Relaxed point defects in LaIrSi3 (I4mm)

Each is one defect in a periodic cell, named by the atoms that it adds and removes. Nearby atoms may have rearranged, and its site needn't be the most stable one. Unless it was free, the lattice is the bulk crystal's, which may come from another functional.

One Si vacancy (Ir10La10Si29), relaxed in r2SCAN:
49
Lattice="-8.5772 4.2886 0 -4.2886 -8.5772 0 -8.5772 -4.2886 9.8658" pbc="T T T"
La -12.839 -4.297 0.01
La -8.564 -4.259 0.016
La -4.293 -4.314 0.016
La -8.61 0.004 0.018
Si -6.437 -6.45 0.839
Si -6.423 -2.129 0.83
Si -2.157 -2.137 0.838
Si -6.416 2.136 0.841
Si -10.723 -2.153 0.862
Si -6.454 -8.58 2.333
Si -8.565 -6.439 2.325
Si -6.422 -4.291 2.334
Si -8.586 -2.155 2.344
Si -4.289 -2.124 2.324
Si -6.435 0.008 2.325
Si -8.58 2.125 2.348
Si -10.703 -4.283 2.356
Si -12.863 -2.133 2.361
Si -10.723 -0.001 2.35
Ir -12.87 -4.296 3.313
Ir -8.593 -8.57 3.39
Ir -8.555 -4.3 3.391
Ir -12.863 0.024 3.39
Ir -8.578 -0.02 3.392
La -14.983 -6.394 4.915
La -10.758 -6.405 4.918
La -14.969 -2.17 4.92
La -10.747 -2.183 4.925
La -6.433 -2.144 4.929
Si -12.887 -8.594 5.771
Si -8.593 -8.555 5.772
Si -8.56 -4.315 5.77
Si -12.84 0.013 5.768
Si -15.013 -8.579 7.271
Si -10.779 -8.582 7.275
Si -12.867 -6.662 7.303
Si -17.159 -6.372 7.272
Si -8.574 -6.433 7.274
Si -15.247 -4.282 7.306
Si -10.487 -4.295 7.303
Si -8.57 -2.204 7.271
Si -12.858 -1.91 7.304
Si -14.952 0.004 7.274
Ir -19.298 -6.435 8.336
Ir -15.005 -6.425 8.318
Ir -10.727 -6.431 8.324
Ir -10.72 -2.153 8.325
Ir -15 -2.146 8.327
La -12.867 -4.289 9.796
